Relaxed structures: Pbcn FeAl3Si2(001) on Pm-3m SrTiO3(100)

2 cells of FeAl3Si2(001) on 5 of SrTiO3(100), with [1-10] along [012]; the film is strained by +2.6% and +2.6% in the plane and −0.8% along its normal. The learned potential PET-MAD placed the film on the substrate, for up to three pairs of terminations. DFT then relaxed up to 6 Å on each side of the interface, with the rest of the substrate held and the rest of the film rigid, and the same atoms of each slab alone.

The interface (36 Al, 12 Fe, 75 O, 24 Si, 25 Sr and 25 Ti atoms), relaxed in r2SCAN+rVV10:
197
Lattice="3.902 7.804 0 -7.804 3.902 0 0 0 46.08" pbc="T T F"
O -1.954 1.948 7.102
O -5.856 5.85 7.102
O -1.954 5.85 7.102
O 1.948 5.85 7.102
O -1.954 9.752 7.102
Sr -7.8 3.904 7.311
Sr -3.898 3.904 7.311
Sr 0.004 3.904 7.311
Sr -3.898 7.806 7.311
Sr 0.004 7.806 7.311
O -0.001 1.949 9.048
Ti -1.95 1.952 9.003
O -5.854 3.9 9.047
O -1.952 3.9 9.047
O 1.95 3.9 9.047
Ti -5.852 5.854 9.003
O -3.903 5.851 9.048
Ti -1.95 5.854 9.003
O -0.001 5.851 9.048
Ti 1.952 5.854 9.003
O -1.952 7.802 9.047
O 1.95 7.802 9.047
O -3.903 9.753 9.048
Ti -1.95 9.756 9.003
O -0.001 9.753 9.048
O -1.952 1.949 11.014
O -5.854 5.851 11.014
O -1.952 5.851 11.014
O 1.95 5.851 11.014
O -1.952 9.753 11.014
Sr -7.802 3.903 11.056
Sr -3.9 3.903 11.056
Sr 0.002 3.903 11.056
Sr -3.9 7.805 11.056
Sr 0.002 7.805 11.056
O -3.902 1.951 12.949
Ti -1.951 1.951 12.949
O 0 1.951 12.949
O -5.853 3.902 12.949
O -1.951 3.902 12.949
O 1.951 3.902 12.949
Ti -5.853 5.853 12.949
O -3.902 5.853 12.949
Ti -1.951 5.853 12.949
O 0 5.853 12.949
Ti 1.951 5.853 12.949
O -1.951 7.804 12.949
O 1.951 7.804 12.949
O -3.902 9.755 12.949
Ti -1.951 9.755 12.949
Sr 0 0 14.9
O -1.951 1.951 14.9
Sr -3.902 3.902 14.9
Sr 0 3.902 14.9
O -5.853 5.853 14.9
O -1.951 5.853 14.9
O 1.951 5.853 14.9
Sr -3.902 7.804 14.9
Sr 0 7.804 14.9
O -1.951 9.755 14.9
O -3.902 1.951 16.851
Ti -1.951 1.951 16.851
O 0 1.951 16.851
O -5.853 3.902 16.851
O -1.951 3.902 16.851
O 1.951 3.902 16.851
Ti -5.853 5.853 16.851
O -3.902 5.853 16.851
Ti -1.951 5.853 16.851
O 0 5.853 16.851
Ti 1.951 5.853 16.851
O -1.951 7.804 16.851
O 1.951 7.804 16.851
O -3.902 9.755 16.851
Ti -1.951 9.755 16.851
Sr 0 0 18.802
O -1.951 1.951 18.802
Sr -3.902 3.902 18.802
Sr 0 3.902 18.802
O -5.853 5.853 18.802
O -1.951 5.853 18.802
O 1.951 5.853 18.802
Sr -3.902 7.804 18.802
Sr 0 7.804 18.802
O -1.951 9.755 18.802
O -3.905 1.952 20.726
Ti -1.959 1.95 20.725
O -1.941 3.893 20.747
Ti -5.851 5.847 20.703
Ti 1.947 5.846 20.735
Ti -1.951 5.858 20.712
Ti -1.942 9.765 20.729
O 0.001 1.948 20.843
O -5.855 3.911 20.751
O 1.939 3.907 20.78
O -3.886 5.852 20.757
O 0.001 5.859 20.767
O -1.947 7.796 20.805
O 1.958 7.81 20.78
O -3.908 9.747 20.791
Sr -3.857 3.94 22.633
Sr -0.027 3.885 22.628
Sr 0.024 7.82 22.602
O -5.722 5.866 22.697
Sr -3.911 7.854 22.684
O -1.917 9.809 22.707
Sr -3.917 11.611 22.681
O -2.109 1.98 22.765
O -1.907 5.741 22.757
O 1.921 5.9 22.795
O 0.016 1.86 24.416
Ti -5.939 5.814 24.487
O -2.053 7.846 24.462
Ti -1.814 1.881 24.634
O -5.712 3.908 24.608
O 1.757 3.895 24.635
Ti -1.912 6.077 24.598
Ti -1.785 9.829 24.611
Ti 1.912 5.715 24.714
O -1.893 3.901 24.781
O -3.964 6.015 24.791
O -3.904 9.741 24.763
O 0.008 6.309 24.92
O 1.982 7.825 24.852
O 0.008 9.351 24.912
Al 0.471 7.834 25.97
Al -2.039 3.992 26.547
Al -3.691 9.655 26.538
Al -3.967 5.979 26.568
Al -1.273 9.616 27.581
Si -1.869 1.663 27.656
Si 1.854 6.106 27.699
Al -1.437 6.311 27.684
Al 0.739 3.767 27.799
Al -7.317 4.476 27.803
Si -4.038 4.046 28.01
Si -3.858 7.64 28.237
Fe 0.313 7.824 28.519
Fe -5.474 5.909 28.694
Fe -1.617 3.907 28.823
Fe -3.617 9.844 28.831
Si -0.012 5.52 29.647
Si -1.906 8.204 29.627
Si -0.07 2.232 29.688
Al -3.366 2.28 29.736
Si -5.804 3.501 29.665
Al 2.655 7.667 29.712
Al -3.114 5.681 29.817
Al -5.549 8.357 29.916
Al 0.35 7.714 31.022
Al -1.634 3.832 31.113
Al -5.531 5.817 31.058
Al -3.611 9.731 31.112
Al -0.081 1.966 32.345
Al -2.032 7.819 32.345
Al -5.628 3.388 32.353
Al 0.225 5.339 32.353
Si -3.261 2.192 32.522
Si -3.215 5.449 32.53
Si 2.638 7.4 32.53
Si -5.212 8.045 32.522
Fe -1.592 3.782 33.407
Fe -5.493 5.731 33.404
Fe 0.36 7.682 33.404
Fe -3.543 9.635 33.407
Si 0.683 3.495 34.286
Si -7.161 4.145 34.292
Si -1.308 6.096 34.292
Si -1.269 9.348 34.286
Al -1.72 1.44 34.46
Al -3.985 3.912 34.462
Al 1.868 5.863 34.462
Al -3.67 7.293 34.46
Al -1.608 3.835 35.728
Al -5.502 5.778 35.725
Al 0.351 7.729 35.725
Al -3.559 9.688 35.728
Al 0.791 3.771 36.959
Al -7.385 4.302 36.969
Al -1.532 6.253 36.969
Al -1.16 9.624 36.959
Si -1.951 1.607 37.144
Si -3.897 4.207 37.144
Si 1.956 6.158 37.144
Si -3.902 7.46 37.144
Fe -1.615 3.95 38.03
Fe -5.57 5.883 38.027
Fe 0.283 7.834 38.027
Fe -3.566 9.803 38.03
Si -0.084 2.216 38.774
Si -5.747 3.57 38.773
Si 0.106 5.521 38.773
Si -2.035 8.069 38.774
Al -3.424 2.408 39.038
Al -3.203 5.736 39.036
Al 2.65 7.687 39.036
Al -5.375 8.261 39.038

The strained slab of Pbcn FeAl3Si2(001) alone (36 Al, 12 Fe and 24 Si atoms), relaxed in r2SCAN+rVV10:
72
Lattice="3.902 7.804 0 -7.804 3.902 0 0 0 25.92" pbc="T T F"
Al -3.12 3.273 6.599
Al -4.96 5.303 6.64
Al 0.555 8.2 6.635
Al -3.899 9.664 6.613
Al -7.307 4.365 7.765
Al 0.664 3.874 8.021
Al -1.461 6.328 7.972
Si -3.808 7.475 8.015
Al -1.304 9.718 7.976
Si 1.8 6.198 8.07
Si -1.737 1.676 8.171
Si -3.997 4.191 8.693
Fe -1.656 3.953 9.025
Fe -5.535 5.932 8.999
Fe -3.594 9.802 9.041
Fe 0.346 7.853 9.06
Si 0.015 2.232 9.899
Si -6.014 3.633 9.932
Si 0.031 5.554 9.926
Si -1.929 8.171 9.903
Al 2.725 7.677 10.033
Al -5.359 8.248 9.996
Al -3.35 2.257 10.121
Al -3.028 5.929 10.188
Al -1.573 3.871 11.343
Al -5.478 5.855 11.335
Al 0.35 7.728 11.362
Al -3.577 9.689 11.352
Al -0.066 1.98 12.61
Al -5.612 3.401 12.618
Al 0.241 5.352 12.618
Al -2.017 7.833 12.61
Si -3.246 2.205 12.787
Si -3.2 5.462 12.795
Si 2.653 7.413 12.795
Si -5.197 8.058 12.787
Fe -1.577 3.795 13.672
Fe -5.478 5.744 13.669
Fe 0.375 7.695 13.669
Fe -3.528 9.648 13.672
Si 0.698 3.509 14.552
Si -7.146 4.158 14.557
Si -1.293 6.109 14.557
Si -1.253 9.362 14.552
Al -1.704 1.453 14.725
Al -3.969 3.926 14.727
Al 1.884 5.877 14.727
Al -3.655 7.306 14.725
Al -1.593 3.849 15.994
Al -5.486 5.791 15.99
Al 0.367 7.742 15.99
Al -3.544 9.702 15.994
Al 0.806 3.784 17.224
Al -7.37 4.315 17.234
Al -1.517 6.266 17.234
Al -1.145 9.637 17.224
Si -1.936 1.62 17.409
Si -3.882 4.22 17.409
Si 1.971 6.171 17.409
Si -3.887 7.473 17.409
Fe -1.6 3.963 18.295
Fe -5.554 5.896 18.292
Fe 0.299 7.847 18.292
Fe -3.551 9.816 18.295
Si -0.069 2.229 19.039
Si -5.732 3.583 19.039
Si 0.121 5.534 19.039
Si -2.019 8.082 19.039
Al -3.409 2.422 19.303
Al -3.187 5.749 19.302
Al 2.666 7.7 19.302
Al -5.36 8.275 19.303

The interface (36 Al, 12 Fe, 75 O, 24 Si, 25 Sr and 25 Ti atoms), relaxed in r2SCAN+rVV10:
197
Lattice="3.902 7.804 0 -7.804 3.902 0 0 0 46.08" pbc="T T F"
O -1.954 1.948 6.672
O -5.856 5.85 6.672
O -1.954 5.85 6.672
O 1.948 5.85 6.672
O -1.954 9.752 6.672
Sr -7.8 3.904 6.88
Sr -3.898 3.904 6.88
Sr 0.004 3.904 6.88
Sr -3.898 7.806 6.88
Sr 0.004 7.806 6.88
O -0.001 1.949 8.618
Ti -1.95 1.952 8.572
O -5.854 3.9 8.617
O -1.952 3.9 8.617
O 1.95 3.9 8.617
Ti -5.852 5.854 8.572
O -3.903 5.851 8.618
Ti -1.95 5.854 8.572
O -0.001 5.851 8.618
Ti 1.952 5.854 8.572
O -1.952 7.802 8.617
O 1.95 7.802 8.617
O -3.903 9.753 8.618
Ti -1.95 9.756 8.572
O -0.001 9.753 8.618
O -1.952 1.949 10.584
Sr -7.802 3.903 10.626
Sr -3.9 3.903 10.626
Sr 0.002 3.903 10.626
O -5.854 5.851 10.584
O -1.952 5.851 10.584
O 1.95 5.851 10.584
Sr -3.9 7.805 10.626
Sr 0.002 7.805 10.626
O -1.952 9.753 10.584
O -3.902 1.951 12.518
Ti -1.951 1.951 12.518
O 0 1.951 12.518
O -5.853 3.902 12.518
O -1.951 3.902 12.518
O 1.951 3.902 12.518
Ti -5.853 5.853 12.518
O -3.902 5.853 12.518
Ti -1.951 5.853 12.518
O 0 5.853 12.518
Ti 1.951 5.853 12.518
O -1.951 7.804 12.518
O 1.951 7.804 12.518
O -3.902 9.755 12.518
Ti -1.951 9.755 12.518
Sr 0 0 14.469
O -1.951 1.951 14.469
Sr -3.902 3.902 14.469
Sr 0 3.902 14.469
O -5.853 5.853 14.469
O -1.951 5.853 14.469
O 1.951 5.853 14.469
Sr -3.902 7.804 14.469
Sr 0 7.804 14.469
O -1.951 9.755 14.469
O -3.902 1.951 16.42
Ti -1.951 1.951 16.42
O 0 1.951 16.42
O -5.853 3.902 16.42
O -1.951 3.902 16.42
O 1.951 3.902 16.42
Ti -5.853 5.853 16.42
O -3.902 5.853 16.42
Ti -1.951 5.853 16.42
O 0 5.853 16.42
Ti 1.951 5.853 16.42
O -1.951 7.804 16.42
O 1.951 7.804 16.42
O -3.902 9.755 16.42
Ti -1.951 9.755 16.42
Sr 0 0 18.372
O -1.951 1.951 18.372
Sr -3.902 3.902 18.372
Sr 0 3.902 18.372
O -5.853 5.853 18.372
O -1.951 5.853 18.372
O 1.951 5.853 18.372
Sr -3.902 7.804 18.372
Sr 0 7.804 18.372
O -1.951 9.755 18.372
Ti -1.926 1.933 20.279
O -3.883 1.965 20.296
O -5.847 3.908 20.272
Ti -5.827 5.843 20.302
O -3.872 5.859 20.286
Ti -1.947 5.881 20.288
O 0 5.87 20.345
Ti 1.956 5.872 20.327
O 1.986 7.799 20.277
Ti -1.931 9.775 20.277
O 0.035 1.955 20.438
O -1.907 3.903 20.393
O -5.836 7.794 20.447
O -1.926 7.835 20.353
O -3.899 9.744 20.389
Sr -3.784 3.89 22.096
Sr 0.025 3.986 22.244
Sr 0.011 7.803 22.166
Sr -3.905 7.877 22.228
Sr -3.877 11.665 22.215
O -2.059 1.758 22.284
O -1.997 5.975 22.34
O -1.886 9.93 22.314
O -5.575 5.629 22.378
O 1.86 5.988 22.383
O 0.033 1.971 23.857
O -5.793 7.74 24.009
Ti -1.793 1.907 24.1
O -1.908 3.919 24.081
Ti -5.931 5.932 24.178
Ti -1.843 5.923 24.231
O -1.562 7.951 24.162
O -3.864 9.662 24.192
Ti -1.799 9.94 24.178
O -3.808 2.445 24.318
Ti 1.947 5.799 24.354
O -0.028 5.763 24.552
O 1.901 7.864 24.632
O -6.129 3.959 24.73
O -3.877 5.555 24.743
Al -3.24 3.883 25.354
Si -1.682 7.933 25.971
Al -3.689 9.242 25.963
Al 1.963 8.052 26.517
Al -6.377 3.998 26.578
Al -0.376 5.857 26.555
Al -3.78 6.271 26.551
Si -0.703 2.623 26.879
Si 1.882 4.744 26.922
Si -4.17 2.775 27.285
Fe -2.247 4.401 27.618
Fe -6.15 6.351 27.636
Fe -0.253 8.237 27.696
Fe -4.359 10.382 27.76
Al -2.215 9.607 28.432
Si -0.033 0.84 28.521
Si -4.583 4.777 28.531
Si -1.997 6.706 28.544
Si 1.251 6.651 28.56
Al 0.041 4.279 28.704
Al -4.346 7.849 28.725
Al -2.349 1.95 28.763
Al -2.374 4.427 29.954
Al -6.268 6.334 29.955
Al -0.41 8.313 29.983
Al -4.288 10.26 30.004
Al -0.311 0.916 31.238
Al -4.776 4.5 31.23
Al 1.077 6.451 31.23
Al -2.262 6.769 31.238
Si -2.688 2.091 31.407
Si -0.109 4.083 31.415
Si -4.638 7.944 31.407
Si -2.06 9.936 31.415
Fe -2.416 4.38 32.292
Fe -6.321 6.331 32.29
Fe -0.468 8.282 32.29
Fe -4.367 10.233 32.292
Si -6.589 4.045 33.177
Si -4.011 6.028 33.172
Si -0.736 5.996 33.177
Si 1.842 7.979 33.172
Al -0.877 2.545 33.347
Al -4.214 2.874 33.346
Al 1.639 4.825 33.346
Al -2.828 8.398 33.347
Al -2.372 4.42 34.594
Al -6.261 6.355 34.63
Al -0.408 8.306 34.63
Al -4.323 10.273 34.594
Al -6.321 3.941 35.865
Al -0.468 5.892 35.865
Al -3.829 6.25 35.904
Al 2.024 8.201 35.904
Si -0.69 2.798 36.044
Si -2.641 8.651 36.044
Si -3.918 2.812 36.069
Si 1.935 4.763 36.069
Fe -2.243 4.426 36.87
Fe -6.15 6.371 36.944
Fe -0.297 8.322 36.944
Fe -4.194 10.279 36.87
Si -0.041 0.988 37.719
Si -1.991 6.841 37.719
Si -4.648 4.681 37.761
Si 1.205 6.632 37.761
Al -2.44 2.063 37.996
Al 0.142 4.229 37.986
Al -4.391 7.916 37.996
Al -1.809 10.082 37.986
Al -2.46 4.738 39.227
Al -4.411 10.591 39.227

The strained slab of Pbcn FeAl3Si2(001) alone (36 Al, 12 Fe and 24 Si atoms), relaxed in r2SCAN+rVV10:
72
Lattice="3.902 7.804 0 -7.804 3.902 0 0 0 26.88" pbc="T T F"
Al -2.026 3.905 6.473
Al -3.976 9.758 6.474
Al -6.117 4.054 7.775
Al -0.264 6.004 7.775
Al -3.651 6.192 7.795
Al 2.203 8.143 7.795
Si -0.382 2.59 7.992
Si -3.844 2.781 7.95
Si 2.009 4.733 7.95
Si -2.332 8.443 7.992
Fe -2.072 4.435 8.824
Fe -5.961 6.364 8.802
Fe -0.106 8.314 8.802
Fe -4.022 10.287 8.824
Si 0.169 0.817 9.714
Si -4.369 4.678 9.695
Si 1.486 6.629 9.695
Si -1.782 6.671 9.714
Al -2.244 2.046 9.836
Al -4.195 7.899 9.836
Al 0.245 4.262 9.858
Al -1.704 10.115 9.858
Al -2.156 4.36 11.129
Al -6.036 6.337 11.114
Al -0.183 8.287 11.114
Al -4.106 10.213 11.129
Al -0.107 0.896 12.387
Al -4.573 4.481 12.38
Al 1.28 6.432 12.38
Al -2.058 6.749 12.387
Si -2.484 2.072 12.556
Si 0.094 4.063 12.565
Si -4.435 7.925 12.556
Si -1.857 9.916 12.565
Fe -2.213 4.361 13.441
Fe -6.118 6.312 13.439
Fe -0.265 8.263 13.439
Fe -4.164 10.214 13.441
Si -6.386 4.026 14.327
Si -3.808 6.009 14.321
Si -0.533 5.977 14.327
Si 2.045 7.96 14.321
Al -0.673 2.526 14.496
Al -4.011 2.854 14.495
Al 1.842 4.805 14.495
Al -2.624 8.379 14.496
Al -2.169 4.401 15.743
Al -4.12 10.254 15.743
Al -6.058 6.336 15.779
Al -0.205 8.287 15.779
Al -6.118 3.921 17.015
Al -0.265 5.872 17.015
Al -3.626 6.231 17.053
Al 2.227 8.182 17.053
Si -3.715 2.793 17.218
Si -0.487 2.779 17.194
Si 2.138 4.744 17.218
Si -2.438 8.632 17.194
Fe -2.04 4.407 18.02
Fe -3.991 10.26 18.02
Fe -5.947 6.352 18.093
Fe -0.094 8.303 18.093
Si 0.163 0.969 18.868
Si -4.445 4.662 18.911
Si 1.408 6.613 18.911
Si -1.788 6.822 18.868
Al -2.236 2.044 19.145
Al 0.345 4.21 19.136
Al -4.188 7.897 19.145
Al -1.606 10.063 19.136
Al -2.257 4.719 20.376
Al -4.208 10.572 20.376

The interface (36 Al, 12 Fe, 75 O, 24 Si, 25 Sr and 25 Ti atoms), relaxed in r2SCAN+rVV10:
197
Lattice="3.902 7.804 0 -7.804 3.902 0 0 0 46.08" pbc="T T F"
O -1.954 1.948 6.862
O -5.856 5.85 6.862
O -1.954 5.85 6.862
O 1.948 5.85 6.862
O -1.954 9.752 6.862
Sr -7.8 3.904 7.071
Sr -3.898 3.904 7.071
Sr 0.004 3.904 7.071
Sr -3.898 7.806 7.071
Sr 0.004 7.806 7.071
O -0.001 1.949 8.808
Ti -1.95 1.952 8.763
O -5.854 3.9 8.807
O -1.952 3.9 8.807
O 1.95 3.9 8.807
Ti -5.852 5.854 8.763
O -3.903 5.851 8.808
Ti -1.95 5.854 8.763
O -0.001 5.851 8.808
Ti 1.952 5.854 8.763
O -1.952 7.802 8.807
O 1.95 7.802 8.807
O -3.903 9.753 8.808
Ti -1.95 9.756 8.763
O -0.001 9.753 8.808
O -1.952 1.949 10.774
Sr -7.802 3.903 10.816
Sr -3.9 3.903 10.816
Sr 0.002 3.903 10.816
O -5.854 5.851 10.774
O -1.952 5.851 10.774
O 1.95 5.851 10.774
Sr -3.9 7.805 10.816
Sr 0.002 7.805 10.816
O -1.952 9.753 10.774
O -3.902 1.951 12.709
Ti -1.951 1.951 12.709
O 0 1.951 12.709
O -5.853 3.902 12.709
O -1.951 3.902 12.709
O 1.951 3.902 12.709
Ti -5.853 5.853 12.709
O -3.902 5.853 12.709
Ti -1.951 5.853 12.709
O 0 5.853 12.709
Ti 1.951 5.853 12.709
O -1.951 7.804 12.709
O 1.951 7.804 12.709
O -3.902 9.755 12.709
Ti -1.951 9.755 12.709
Sr 0 0 14.66
O -1.951 1.951 14.66
Sr -3.902 3.902 14.66
Sr 0 3.902 14.66
O -5.853 5.853 14.66
O -1.951 5.853 14.66
O 1.951 5.853 14.66
Sr -3.902 7.804 14.66
Sr 0 7.804 14.66
O -1.951 9.755 14.66
O -3.902 1.951 16.611
Ti -1.951 1.951 16.611
O 0 1.951 16.611
O -5.853 3.902 16.611
O -1.951 3.902 16.611
O 1.951 3.902 16.611
Ti -5.853 5.853 16.611
O -3.902 5.853 16.611
Ti -1.951 5.853 16.611
O 0 5.853 16.611
Ti 1.951 5.853 16.611
O -1.951 7.804 16.611
O 1.951 7.804 16.611
O -3.902 9.755 16.611
Ti -1.951 9.755 16.611
Sr 0 0 18.562
O -1.951 1.951 18.562
Sr -3.902 3.902 18.562
Sr 0 3.902 18.562
O -5.853 5.853 18.562
O -1.951 5.853 18.562
O 1.951 5.853 18.562
Sr -3.902 7.804 18.562
Sr 0 7.804 18.562
O -1.951 9.755 18.562
O -1.962 3.906 20.442
Ti -1.961 1.965 20.467
O -0.028 1.951 20.535
O -5.845 3.906 20.475
O 1.943 3.887 20.478
Ti -1.934 5.831 20.478
Ti 1.931 5.849 20.509
Ti -5.854 5.854 20.452
O 0.004 5.878 20.464
O 0.001 9.727 20.456
Ti -1.932 9.756 20.494
O -3.893 5.856 20.573
O -1.967 7.796 20.623
O 1.96 7.811 20.642
O -3.897 9.758 20.578
Sr -7.743 3.871 22.401
Sr -3.925 3.927 22.391
Sr 0.034 3.869 22.448
O -5.929 5.817 22.436
Sr -3.959 7.843 22.39
Sr -0.026 7.796 22.45
O -2.133 2.219 22.524
O -1.753 5.628 22.523
O 1.845 5.647 22.506
O -1.783 9.912 22.513
O -3.923 5.861 24.044
O 1.994 7.812 24.02
O -2.029 7.791 24.102
O -0.064 1.98 24.179
O -3.885 9.769 24.19
Ti -1.873 1.833 24.294
Ti -5.797 5.828 24.273
Ti -2.088 5.93 24.321
Ti 2 5.955 24.399
Ti -2.048 9.658 24.395
O -5.826 3.898 24.622
O -5.872 7.687 24.645
O 0.039 5.877 24.67
O 0.01 9.543 24.742
O -2.196 3.974 24.973
Al -5.993 4.064 26.446
Al -0.055 6.022 26.488
Al -5.849 7.562 26.483
Al -0.02 9.194 26.494
Si -2.37 4.161 26.666
Si -0.364 1.486 26.933
Si -2.417 7.253 26.899
Si -4.595 9.838 26.91
Fe -2.257 9.561 27.546
Fe -4.125 5.7 27.557
Fe 1.692 7.659 27.589
Fe -0.265 3.747 27.692
Si -4.403 3.373 28.239
Al -2.149 2.209 28.537
Si 1.342 5.336 28.511
Si -6.362 6.02 28.503
Si -0.571 7.853 28.503
Al -4.103 7.998 28.623
Al -1.713 5.512 28.716
Al -3.643 11.415 28.667
Al -0.255 3.592 29.927
Al -4.133 5.558 29.862
Al 1.745 7.594 29.888
Al -2.164 9.491 29.864
Al 1.587 5.156 31.143
Al -6.481 5.683 31.144
Al -4.252 3.17 31.151
Al -0.644 7.634 31.152
Si -1.886 1.995 31.33
Si -1.84 5.253 31.338
Si -3.837 7.848 31.33
Si -3.791 11.106 31.338
Fe -0.217 3.586 32.215
Fe -4.118 5.535 32.212
Fe 1.735 7.486 32.212
Fe -2.168 9.438 32.215
Si -5.786 3.948 33.1
Si 0.067 5.899 33.1
Si -5.746 7.201 33.095
Si 0.107 9.152 33.095
Al -0.344 1.244 33.268
Al -2.61 3.716 33.27
Al -2.295 7.097 33.268
Al -4.561 9.569 33.27
Al -0.214 3.651 34.535
Al -4.147 5.583 34.532
Al 1.706 7.534 34.532
Al -2.165 9.504 34.535
Al -6.035 4.121 35.792
Al -0.182 6.072 35.792
Al -5.625 7.511 35.785
Al 0.228 9.462 35.785
Si -0.614 1.442 35.984
Si -2.508 4.06 35.983
Si -2.565 7.295 35.984
Si -4.459 9.913 35.983
Fe -0.261 3.776 36.848
Fe -4.19 5.717 36.846
Fe 1.663 7.668 36.846
Fe -2.212 9.629 36.848
Si -4.378 3.422 37.642
Si 1.475 5.373 37.642
Si -6.542 5.956 37.627
Si -0.689 7.907 37.627
Al -2.035 2.245 37.974
Al -1.858 5.557 37.974
Al -3.986 8.098 37.974
Al -3.809 11.41 37.974
Al 0.146 3.84 39.255
Al -4.574 5.527 39.252
Al 1.279 7.478 39.252
Al -1.806 9.693 39.255

The strained slab of Pbcn FeAl3Si2(001) alone (36 Al, 12 Fe and 24 Si atoms), relaxed in r2SCAN+rVV10:
72
Lattice="3.902 7.804 0 -7.804 3.902 0 0 0 25.92" pbc="T T F"
Al -5.903 4.083 6.609
Al -0.05 6.034 6.609
Al -5.76 7.384 6.608
Al 0.093 9.335 6.608
Si -0.465 1.368 6.894
Si -2.628 3.899 6.895
Si -2.416 7.221 6.894
Si -4.579 9.752 6.895
Fe -0.293 3.656 7.641
Fe -4.138 5.626 7.641
Fe 1.715 7.577 7.641
Fe -2.244 9.508 7.641
Si -4.482 3.291 8.534
Si 1.371 5.242 8.534
Si -6.422 5.897 8.533
Si -0.569 7.848 8.533
Al -2.102 2.082 8.688
Al -1.747 5.453 8.691
Al -4.053 7.935 8.688
Al -3.698 11.306 8.691
Al -0.246 3.569 9.939
Al -4.126 5.528 9.938
Al 1.727 7.479 9.938
Al -2.197 9.422 9.939
Al -4.261 3.125 11.196
Al 1.592 5.076 11.196
Al -6.505 5.621 11.189
Al -0.652 7.572 11.189
Si -1.888 1.938 11.369
Si -1.842 5.196 11.377
Si -3.839 7.791 11.369
Si -3.793 11.048 11.377
Fe -0.22 3.528 12.254
Fe -4.12 5.478 12.252
Fe 1.733 7.429 12.252
Fe -2.171 9.381 12.254
Si -5.788 3.891 13.139
Si 0.065 5.842 13.139
Si -5.748 7.144 13.134
Si 0.104 9.095 13.134
Al -0.346 1.187 13.307
Al -2.612 3.659 13.309
Al -2.298 7.039 13.307
Al -4.563 9.512 13.309
Al -0.216 3.594 14.574
Al -4.149 5.526 14.571
Al 1.704 7.477 14.571
Al -2.167 9.447 14.574
Al -6.037 4.064 15.831
Al -0.184 6.015 15.831
Al -5.627 7.454 15.824
Al 0.226 9.405 15.824
Si -0.616 1.385 16.023
Si -2.51 4.003 16.023
Si -2.567 7.237 16.023
Si -4.461 9.855 16.023
Fe -0.263 3.719 16.887
Fe -4.192 5.66 16.885
Fe 1.661 7.611 16.885
Fe -2.214 9.572 16.887
Si -4.38 3.365 17.681
Si 1.473 5.316 17.681
Si -6.544 5.899 17.666
Si -0.691 7.85 17.666
Al -2.038 2.188 18.013
Al -1.86 5.499 18.013
Al -3.989 8.041 18.013
Al -3.811 11.352 18.013
Al 0.143 3.783 19.294
Al -4.576 5.47 19.292
Al 1.277 7.421 19.292
Al -1.808 9.636 19.294
